Relaxed surfaces of La13Se12Bi11O24 (Amm2)

Miller indices refer to the conventional cell with roughly a = 11.2 Å, b = 16.8 Å, c = 12.4 Å. A slab's termination, or an adsorbate's site, needn't be the most stable one. Unless it was free, the lattice is the bulk crystal's, which may come from another functional.

A (011) slab (22 Bi, 26 La, 48 O and 24 Se atoms), relaxed in r2SCAN with the first 60 atoms held:
120
Lattice="10.4745 0 0 0 11.2088 0 0 0 34.1797" pbc="T T F"
La 2.078 2.825 12.671
La 2.078 8.384 12.671
O 4.049 1.397 12.906
Se 9.236 2.737 12.925
O 4.061 4.207 12.933
O 4.061 7.001 12.933
Se 9.236 8.472 12.925
O 4.049 9.811 12.906
Bi 5.815 2.794 13.013
Bi 5.815 8.415 13.013
La 10.355 0 14.439
Se 7.066 0 14.619
O 1.765 1.442 14.618
O 1.726 4.217 14.643
Se 7.021 5.604 14.63
Bi 10.437 5.604 14.55
O 1.726 6.991 14.643
O 1.765 9.766 14.618
La 3.675 0 14.875
La 3.716 5.604 14.909
La 8.019 2.825 16.021
La 8.019 8.384 16.021
Se 4.732 2.809 16.249
Se 4.732 8.4 16.249
O 9.973 1.442 16.294
Bi 1.29 2.786 16.346
O 10.008 4.217 16.263
O 10.008 6.991 16.263
Bi 1.29 8.423 16.346
O 9.973 9.766 16.294
Bi 5.904 0 17.833
Bi 5.914 5.604 17.89
Se 2.485 0 17.964
O 7.666 1.397 17.975
O 7.688 4.207 17.994
Se 2.504 5.604 17.989
O 7.688 7.001 17.994
O 7.666 9.811 17.975
La 9.658 0 18.195
La 9.678 5.604 18.243
La 3.483 2.823 19.314
La 3.483 8.385 19.314
O 5.458 1.41 19.552
Se 0.187 2.809 19.608
O 5.483 4.204 19.607
O 5.483 7.005 19.607
Se 0.187 8.4 19.608
O 5.458 9.799 19.552
Bi 7.25 2.794 19.694
Bi 7.25 8.415 19.694
Bi 1.357 0 21.194
Bi 1.409 5.604 21.22
O 3.132 1.41 21.272
O 3.177 4.204 21.312
Se 8.442 5.604 21.322
O 3.177 7.005 21.312
O 3.132 9.799 21.272
Se 8.418 0 21.361
La 5.066 0 21.455
La 5.154 5.604 21.575
Bi 9.134 0 7.78
Bi 9.101 5.604 7.843
O 0.397 1.326 8.009
O 0.376 4.276 8.017
O 0.376 6.933 8.017
O 0.397 9.883 8.009
Se 5.444 0 8.065
Se 5.448 5.604 8.061
La 2.258 0 8.515
La 2.245 5.604 8.51
O 8.499 1.415 9.338
La 6.418 2.822 9.277
La 6.418 8.387 9.277
O 8.499 9.794 9.338
O 8.509 4.201 9.418
O 8.509 7.008 9.418
Se 3.177 2.806 9.633
Bi 10.382 2.801 9.55
Se 3.177 8.402 9.633
Bi 10.382 8.407 9.55
Bi 4.472 0 11.18
O 6.22 1.421 11.232
Bi 4.503 5.604 11.201
O 6.22 9.788 11.232
Se 0.995 0 11.335
La 8.152 0 11.318
O 6.249 4.192 11.264
Se 1.014 5.604 11.299
O 6.249 7.017 11.264
La 8.216 5.604 11.458
La 9.481 2.828 22.801
La 9.481 8.38 22.801
O 0.963 1.384 22.939
Se 6.193 2.732 22.926
Se 6.193 8.477 22.926
O 0.963 9.824 22.939
Bi 2.714 2.789 23.049
O 0.98 4.222 22.962
O 0.98 6.987 22.962
Bi 2.714 8.419 23.049
Se 4.028 0 24.542
La 7.255 0 24.573
Se 4.014 5.604 24.559
Bi 7.31 5.604 24.647
O 9.194 1.437 24.795
O 9.168 4.225 24.817
O 9.168 6.984 24.817
O 9.194 9.772 24.795
La 0.741 0 24.912
La 0.779 5.604 24.941
La 4.949 2.838 25.764
La 4.949 8.371 25.764
Se 1.762 2.806 26.138
Se 1.762 8.402 26.138
O 6.767 1.55 26.23
O 6.831 4.176 26.199
O 6.831 7.033 26.199
O 6.767 9.659 26.23
Bi 8.539 2.81 26.39
Bi 8.539 8.399 26.39

A (110) slab (33 Bi, 39 La, 72 O and 36 Se atoms), relaxed in r2SCAN with the first 74 atoms held:
180
Lattice="12.4512 0 0 0 20.2351 0 0 0 29.6734" pbc="T T F"
O 12.398 5.785 12.146
O 6.231 15.908 12.131
O 0.006 15.96 12.08
O 6.235 5.834 12.152
Se 3.088 7.725 12.449
Bi 7.342 7.752 12.49
La 11.032 7.773 12.521
Bi 1.116 17.888 12.517
La 4.806 17.867 12.486
Se 9.314 17.915 12.558
O 0.006 9.732 12.877
O 6.231 9.68 12.927
O 0.009 19.805 12.855
O 6.172 19.854 12.862
La 1.351 1.521 13.29
Bi 5.055 1.549 13.271
Se 9.386 1.487 13.313
Se 3.143 11.64 13.289
La 7.628 11.649 13.283
Bi 11.332 11.645 13.285
O 12.441 3.52 13.638
O 6.244 13.632 13.642
O 6.215 3.433 13.696
O 0.019 13.556 13.692
Bi 1.125 5.423 14.05
La 11.08 15.519 14.047
La 4.855 5.427 14.084
Se 9.309 5.412 14.075
Se 3.084 15.522 14.063
Bi 7.351 15.549 14.063
O 6.231 7.41 14.437
O 0.009 17.458 14.416
O 0.006 7.344 14.465
O 6.172 17.446 14.464
La 1.392 9.313 14.837
Bi 5.108 9.313 14.837
Se 9.385 9.313 14.837
Se 3.127 19.431 14.837
La 7.469 19.431 14.837
La 11.196 19.431 14.837
O 6.172 1.181 15.209
O 6.231 11.216 15.236
O 0.006 11.283 15.208
O 0.009 1.168 15.257
Se 3.084 3.104 15.61
Bi 7.351 3.077 15.61
La 11.08 3.107 15.627
Bi 1.125 13.204 15.624
La 4.855 13.2 15.59
Se 9.309 13.214 15.599
O 6.244 4.995 16.032
O 0.019 5.071 15.981
O 12.441 15.107 16.035
O 6.215 15.194 15.977
Se 3.143 6.987 16.384
La 7.628 6.978 16.391
Bi 11.332 6.981 16.388
La 1.351 17.106 16.384
Bi 5.055 17.077 16.403
Se 9.386 17.14 16.361
O 6.231 8.947 16.746
O 0.006 8.895 16.797
O 6.172 19.007 16.812
O 0.009 19.056 16.818
Se 9.314 0.712 17.115
Bi 1.116 0.739 17.156
La 4.806 0.76 17.187
Se 3.088 10.902 17.224
Bi 7.342 10.874 17.183
La 11.032 10.854 17.152
O 6.231 2.719 17.543
O 6.235 12.792 17.521
O 12.398 12.841 17.528
O 0.006 2.667 17.593
Se 2.984 4.201 8.033
O 6.243 6.991 8.107
O 6.574 17.166 8.138
O 12.072 6.51 8.24
La 10.832 4.649 8.265
Bi 1.872 14.833 8.319
O 0.467 16.687 8.268
La 7.356 8.643 8.619
Bi 5.268 18.637 8.569
Se 9.688 18.311 8.744
La 1.289 18.794 8.7
Bi 11.188 8.435 8.789
O 6.257 0.278 8.941
Se 2.943 8.484 8.887
O 0.19 0.422 8.991
O 12.297 10.375 9.002
O 6.239 10.649 8.999
La 5.126 2.367 9.324
Se 9.323 2.384 9.51
Bi 7.363 12.407 9.513
Se 3.028 12.52 9.54
O 0.253 14.205 9.501
La 11.301 12.358 9.575
Bi 1.378 2.319 9.683
O 6.205 4.163 9.809
O 12.35 4.155 9.768
La 5.096 6.198 9.814
O 6.331 14.282 9.792
Bi 11.403 16.504 9.887
La 7.493 16.381 10.037
La 1.282 6.146 10.064
Se 9.299 6.424 10.057
Se 3.192 16.42 10.074
O 12.322 8.126 10.514
O 6.054 18.343 10.547
O 6.245 8.221 10.599
O 0.066 18.28 10.572
Se 3.133 0.072 10.729
Bi 1.287 9.96 10.676
La 11.089 0.042 10.805
Se 9.337 10.17 10.759
Bi 7.364 0.006 10.892
La 4.843 10.112 10.902
O 6.334 12.081 11.335
O 6.24 1.854 11.373
O 12.402 1.991 11.422
O 12.427 12.114 11.408
Se 9.375 13.975 11.434
Bi 5.128 14.008 11.635
Se 3.063 3.796 11.698
La 7.542 3.916 11.673
Bi 11.227 3.811 11.84
La 1.398 13.997 11.809
Bi 11.227 14.815 17.833
La 1.398 4.629 17.864
Bi 5.128 4.619 18.038
La 7.542 14.71 18
Se 3.063 14.831 17.975
Se 9.375 4.652 18.239
O 6.334 6.546 18.338
O 12.427 6.512 18.265
O 12.402 16.636 18.252
O 6.24 16.772 18.301
La 4.843 8.514 18.771
Bi 7.364 18.62 18.781
Se 9.337 8.456 18.914
Se 3.133 18.554 18.944
La 11.089 18.584 18.869
Bi 1.287 8.666 18.997
O 0.066 0.347 19.102
O 6.054 0.283 19.127
O 6.245 10.405 19.074
O 12.322 10.5 19.16
Se 3.192 2.207 19.6
La 7.493 2.245 19.636
Se 9.299 12.202 19.616
La 1.282 12.481 19.609
Bi 11.403 2.123 19.787
O 6.331 4.345 19.881
La 5.096 12.428 19.86
O 6.205 14.464 19.864
O 12.35 14.471 19.905
Bi 1.378 16.307 19.991
Se 3.028 6.106 20.133
La 11.301 6.269 20.098
O 0.253 4.422 20.173
Bi 7.363 6.22 20.161
Se 9.323 16.242 20.164
La 5.126 16.259 20.349
O 6.239 7.978 20.674
O 12.297 8.251 20.671
O 0.19 18.205 20.682
O 6.257 18.349 20.733
Se 2.943 10.143 20.786
Se 9.688 0.316 20.929
Bi 11.188 10.192 20.884
La 1.289 20.067 20.973
La 7.356 9.983 21.054
Bi 5.268 20.225 21.105
O 0.467 1.94 21.405
Bi 1.872 3.793 21.354
O 12.072 12.117 21.433
La 10.832 13.977 21.408
O 6.574 1.46 21.536
O 6.243 11.635 21.567
Se 2.984 14.426 21.641

A (011) slab (22 Bi, 26 La, 48 O and 24 Se atoms), relaxed in r2SCAN with the first 60 atoms held:
120
Lattice="10.4745 0 0 0 11.2088 0 0 0 34.1666" pbc="T T F"
La 8.019 2.825 12.661
La 8.019 8.384 12.661
O 9.973 1.442 12.933
Se 4.732 2.809 12.888
O 10.008 4.217 12.903
O 10.008 6.991 12.903
Se 4.732 8.4 12.888
O 9.973 9.766 12.933
Bi 1.29 2.786 12.986
Bi 1.29 8.423 12.986
Bi 5.904 0 14.473
Bi 5.914 5.604 14.53
Se 2.485 0 14.603
O 7.666 1.397 14.614
O 7.688 4.207 14.633
Se 2.504 5.604 14.628
O 7.688 7.001 14.633
O 7.666 9.811 14.614
La 9.658 0 14.834
La 9.678 5.604 14.883
La 3.483 2.823 15.953
La 3.483 8.385 15.953
O 5.458 1.41 16.192
Se 0.187 2.809 16.247
O 5.483 4.204 16.247
O 5.483 7.005 16.247
Se 0.187 8.4 16.247
O 5.458 9.799 16.192
Bi 7.25 2.794 16.333
Bi 7.25 8.415 16.333
Bi 1.357 0 17.833
O 3.132 1.41 17.911
Bi 1.409 5.604 17.859
O 3.132 9.799 17.911
Se 8.418 0 18.001
O 3.177 4.204 17.951
Se 8.442 5.604 17.961
O 3.177 7.005 17.951
La 5.066 0 18.095
La 5.154 5.604 18.214
La 9.479 2.825 19.323
La 9.479 8.384 19.323
O 0.975 1.397 19.559
Se 6.162 2.737 19.578
O 0.987 4.207 19.586
O 0.987 7.001 19.586
Se 6.162 8.472 19.578
O 0.975 9.811 19.559
Bi 2.741 2.794 19.666
Bi 2.741 8.415 19.666
La 7.281 0 21.092
Bi 7.363 5.604 21.203
Se 3.992 0 21.271
O 9.166 1.442 21.271
O 9.127 4.217 21.296
Se 3.947 5.604 21.283
O 9.127 6.991 21.296
O 9.166 9.766 21.271
La 0.601 0 21.527
La 0.642 5.604 21.561
Bi 4.517 0 7.79
Bi 4.641 5.604 7.825
O 6.29 1.34 7.917
O 6.29 9.868 7.917
O 6.386 4.277 8.009
Se 0.952 5.604 8.045
O 6.386 6.932 8.009
Se 0.924 0 8.066
La 8.116 0 8.26
La 8.242 5.604 8.517
La 1.95 2.83 9.291
La 1.95 8.379 9.291
O 4 1.405 9.368
O 4.038 4.2 9.398
O 4.038 7.009 9.398
O 4 9.804 9.368
Bi 5.88 2.785 9.529
Bi 5.88 8.424 9.529
Se 9.161 2.731 9.607
Se 9.161 8.478 9.607
La 10.363 0 11.096
Se 7.064 0 11.203
O 1.777 1.457 11.23
Bi 10.467 5.604 11.188
O 1.777 9.751 11.23
O 1.736 4.21 11.259
Se 6.999 5.604 11.287
O 1.736 6.999 11.259
La 3.664 0 11.419
La 3.722 5.604 11.452
La 4.947 2.823 22.809
La 4.947 8.386 22.809
Se 1.683 2.804 22.888
O 6.927 4.231 22.939
O 6.927 6.978 22.939
Se 1.683 8.405 22.888
O 6.889 1.429 22.965
Bi 8.661 2.788 23.016
Bi 8.661 8.421 23.016
O 6.889 9.78 22.965
Se 9.964 0 24.545
Se 9.991 5.604 24.566
Bi 2.764 0 24.654
Bi 2.779 5.604 24.669
O 4.632 1.395 24.819
O 4.656 4.212 24.833
O 4.656 6.997 24.833
O 4.632 9.814 24.819
La 6.716 0 24.886
La 6.747 5.604 24.927
La 0.425 2.804 25.692
La 0.425 8.404 25.692
Se 7.721 2.813 26.142
Se 7.721 8.396 26.142
O 2.285 1.472 26.193
O 2.297 4.127 26.2
O 2.297 7.082 26.2
O 2.285 9.736 26.193
Bi 4.035 2.796 26.395
Bi 4.035 8.413 26.395

A (122) slab (33 Bi, 39 La, 72 O and 36 Se atoms), relaxed in r2SCAN with the first 77 atoms held:
180
Lattice="10.4745 0 0 3.0739 24.5522 0 0 0 30.0687" pbc="T T F"
Se 10.14 18.765 12.165
La 11.093 15.614 12.294
O 7.135 23.294 12.342
O 10.762 10.996 12.391
La 6.749 18.661 12.399
Se 7.806 15.535 12.508
Bi 4.364 15.517 12.606
O 8.532 7.806 12.673
O 4.839 20.082 12.753
Bi 8.988 12.314 12.867
La 6.557 9.194 13.032
Se 5.578 12.273 12.957
O 6.206 4.53 13.093
O 2.572 16.765 13.106
La 2.278 12.17 13.189
Se 3.261 9.061 13.295
Bi 10.324 9.012 13.367
O 4.061 1.293 13.481
O 10.762 13.547 13.531
Bi 4.431 5.849 13.597
Se 1.017 5.781 13.75
La 2.078 2.663 13.806
La 8.14 5.743 13.836
O 8.557 10.335 13.863
O 4.8 22.606 13.907
Bi 5.815 2.551 14.131
Se 9.236 2.639 14.074
O 6.206 7.105 14.243
O 2.572 19.399 14.283
Bi 3.036 23.91 14.388
Se 10.095 23.878 14.461
O 4.049 3.87 14.603
La 11.093 20.772 14.598
O 10.74 16.12 14.659
La 6.79 23.764 14.716
Se 7.806 20.665 14.799
Bi 4.364 20.604 14.879
O 1.726 0.586 15.038
O 8.557 12.892 15.005
Bi 8.978 17.454 15.1
Se 5.559 17.401 15.219
La 6.557 14.272 15.3
O 6.25 9.64 15.42
La 2.257 17.307 15.43
O 13.082 21.945 15.387
Se 3.261 14.165 15.575
O 4.049 6.422 15.742
Bi 10.324 14.144 15.659
O 10.74 18.672 15.799
Bi 4.483 10.956 15.907
Se 11.515 10.914 15.999
O 1.765 3.13 16.148
La 2.078 7.821 16.109
O 8.532 15.466 16.095
La 8.228 10.811 16.23
Se 9.236 7.637 16.306
Bi 5.815 7.653 16.41
O 13.082 24.478 16.518
La 10.355 4.52 16.572
O 6.25 12.197 16.562
Se 7.066 4.447 16.736
La 8.019 1.296 16.865
O 4.061 8.976 16.913
La 3.675 4.343 16.97
O 10.762 21.23 16.963
Se 4.732 1.217 17.079
Bi 1.29 1.199 17.177
O 8.532 18.04 17.245
O 1.765 5.764 17.324
Bi 8.988 22.548 17.438
Se 5.578 22.508 17.528
La 6.557 19.428 17.603
O 9.973 2.447 17.677
O 6.206 14.764 17.665
La 12.752 22.404 17.76
Bi 10.324 19.246 17.939
Se 3.261 19.295 17.866
O 0.348 0.611 7.945
O 11.492 22.121 8.083
Bi 9.172 2.027 8.312
Se 5.517 1.958 8.502
O 9.235 18.803 8.544
La 9.585 23.558 8.634
Se 6.471 23.289 8.828
La 2.225 1.655 8.853
O 0.432 3.17 8.932
O 7.068 15.638 8.922
Bi 13.212 23.169 8.897
La 11.08 19.995 9.127
Bi 7.37 20.27 9.066
Se 4.232 20.027 9.233
O 8.574 0.102 9.322
La 5.113 16.996 9.344
O 4.771 12.364 9.385
Bi 8.749 16.885 9.602
Se 12.414 16.975 9.578
O 2.521 9.245 9.671
O 9.254 21.42 9.669
Bi 2.948 13.74 9.824
Se 10.157 13.589 9.985
O 10.798 6.051 10.102
La 10.999 10.601 10.115
La 6.747 13.536 10.072
O 7.079 18.199 10.058
O 8.556 2.717 10.289
Se 7.852 10.477 10.315
Bi 4.262 10.455 10.364
O 4.779 14.908 10.431
Bi 8.871 7.286 10.564
La 6.467 4.054 10.738
Se 5.556 7.092 10.726
La 2.259 7.22 10.801
O 2.563 11.741 10.828
Bi 10.475 4.098 10.918
O 9.382 23.974 10.926
Se 3.156 3.896 10.983
O 10.709 8.506 11.208
O 7.14 20.723 11.17
Bi 4.518 0.744 11.305
Se 1.027 0.597 11.426
O 8.482 5.283 11.419
La 5.16 22.131 11.534
O 4.862 17.432 11.604
Se 12.313 21.967 11.569
La 8.269 0.715 11.678
O 2.623 14.237 11.909
Bi 8.88 21.989 11.894
O 6.267 2.004 11.99
La 2.938 18.842 11.969
O 4.019 11.504 18.035
Bi 4.445 16.055 18.107
O 10.771 23.766 18.113
La 2.001 12.806 18.42
La 8.157 15.966 18.433
Se 11.518 16.022 18.382
O 8.527 20.578 18.384
O 1.777 8.252 18.565
Se 9.251 12.951 18.645
Bi 5.761 12.755 18.739
O 6.202 17.362 18.824
O 10.003 5.012 18.874
Se 7.093 9.617 19.009
Bi 10.294 9.429 19.103
O 3.972 14.095 19.111
O 7.704 1.719 19.212
La 8.004 6.271 19.295
Se 4.746 6.428 19.268
La 3.799 9.444 19.275
Bi 1.376 6.245 19.423
O 8.601 23.103 19.58
Se 2.408 2.989 19.675
Bi 6 2.973 19.697
O 1.711 10.769 19.761
La 9.724 2.918 19.912
O 9.966 7.483 19.924
O 6.301 19.863 19.951
La 6.705 24.528 20.009
Se 3.112 24.424 20.096
Bi 10.579 24.196 20.226
O 4.093 16.642 20.303
O 7.727 4.23 20.39
Bi 4.642 21.193 20.421
Se 11.396 21.205 20.49
O 5.466 1.143 20.723
La 12.647 18.068 20.721
La 8.286 21.023 20.675
O 1.705 13.387 20.776
Se 9.225 17.955 20.813
Bi 5.877 17.826 20.928
O 9.834 10.321 21.08
O 6.339 22.384 21.132
La 8.009 11.786 21.189
Se 6.978 14.77 21.192
La 10.406 14.945 21.273
La 3.678 14.547 21.39
O 4.109 19.231 21.392
Se 4.761 11.563 21.516
Bi 11.552 11.485 21.734
O 12.318 16.041 21.866
O 9.843 12.847 22.133

A (111) slab (22 Bi, 26 La, 48 O and 24 Se atoms), relaxed in r2SCAN with the first 52 atoms held:
120
Lattice="10.4745 0 0 3.0739 15.03 0 0 0 30.4873" pbc="T T F"
O 7.123 7.76 12.113
O 0.288 0.19 12.174
La 2.954 5.696 12.326
Se 10.14 5.576 12.46
O 2.572 3.385 12.748
La 6.749 5.406 12.651
O 9.324 10.923 12.785
La 5.152 8.981 12.888
Se 1.836 8.746 13.02
Bi 8.889 8.73 13.124
O 4.839 6.652 13.42
O 11.631 14.148 13.379
Bi 7.557 12.029 13.649
Se 4.115 11.961 13.725
La 11.302 11.793 13.913
O 10.74 2.298 14.031
O 7.135 9.837 14.006
La 6.557 0.343 14.08
Se 3.261 0.158 14.309
Bi 10.324 0.111 14.383
O 2.572 5.536 14.67
O 9.324 13.012 14.65
Bi 8.978 3.435 14.857
Se 5.559 3.348 14.954
La 2.257 3.194 15.127
O 8.532 1.238 15.2
O 4.8 8.705 15.287
La 11.093 6.748 15.387
Se 7.806 6.585 15.547
Bi 4.364 6.503 15.604
O 10.74 4.383 15.893
O 7.135 11.921 15.867
Bi 3.036 9.802 16.142
Se 10.095 9.748 16.202
La 6.79 9.563 16.41
O 6.206 0.093 16.482
O 2.607 7.626 16.496
La 5.152 13.127 16.592
Se 12.31 13.022 16.841
Bi 8.889 12.921 16.868
O 8.532 3.341 17.078
O 4.8 10.774 17.135
Bi 4.431 1.196 17.363
Se 1.017 1.084 17.488
La 8.14 1.022 17.558
O 7.123 14.034 17.719
La 6.557 4.554 17.842
O 10.762 6.465 17.78
Se 3.261 4.347 18.052
Bi 10.324 4.279 18.106
O 2.607 9.695 18.344
O 6.206 2.195 18.36
O 4.861 0.479 7.904
La 3.398 13.453 8.038
O 3.415 11.3 8.156
Se 10.695 13.347 8.195
O 7.046 3.686 8.377
Bi 7.733 13.508 8.498
Bi 2.884 1.501 8.699
Se 10.097 1.378 8.764
La 6.822 1.413 8.898
O 5.61 14.28 8.855
O 9.218 6.72 9
La 5.085 4.775 9.241
Se 1.93 4.614 9.446
Bi 8.752 4.613 9.44
O 11.619 9.743 9.556
O 4.741 2.495 9.652
Bi 7.463 7.952 9.946
La 11.167 7.551 9.992
Se 4.149 7.732 10.015
Bi 3.09 10.558 10.052
O 7.066 5.716 10.281
O 3.332 13.173 10.276
La 9.89 11.121 10.432
Se 6.544 11.019 10.548
O 2.586 1.296 10.816
O 9.291 8.791 10.865
Se 8.493 14.211 11.059
Bi 12.051 14.172 11.137
La 5.239 13.926 11.407
O 4.858 4.495 11.531
O 11.591 12.069 11.548
La 0.589 2.52 11.606
Se 7.765 2.447 11.733
Bi 4.318 2.342 11.896
Bi 9.022 7.574 18.612
Se 5.618 7.483 18.742
O 8.527 5.408 18.916
La 2.305 7.343 18.912
O 4.779 12.911 19.007
La 11.177 10.959 19.123
Se 7.927 10.722 19.422
Bi 4.375 10.759 19.404
O 4.071 1.14 19.572
O 10.778 8.567 19.679
Se 9.96 13.921 19.906
La 6.553 13.872 20.085
O 6.285 4.209 20.193
O 2.599 11.73 20.256
Se 9.144 2.187 20.42
La 2.11 2.38 20.381
La 13.336 14.203 20.396
Bi 5.879 1.985 20.533
O 8.611 7.386 20.827
O 1.808 0.22 20.888
Bi 4.587 5.269 21.068
Se 11.415 5.335 21.112
La 8.302 5.073 21.232
O 4.118 3.183 21.453
La 6.521 8.438 21.614
O 10.783 10.599 21.628
Se 3.281 8.468 21.708
Bi 10.462 8.336 21.798
Bi 8.658 11.375 22.006
O 6.327 6.177 22.119
Se 5.722 11.577 22.288
O 12.951 13.439 22.41
La 2.498 11.373 22.55
O 8.459 9.383 22.607
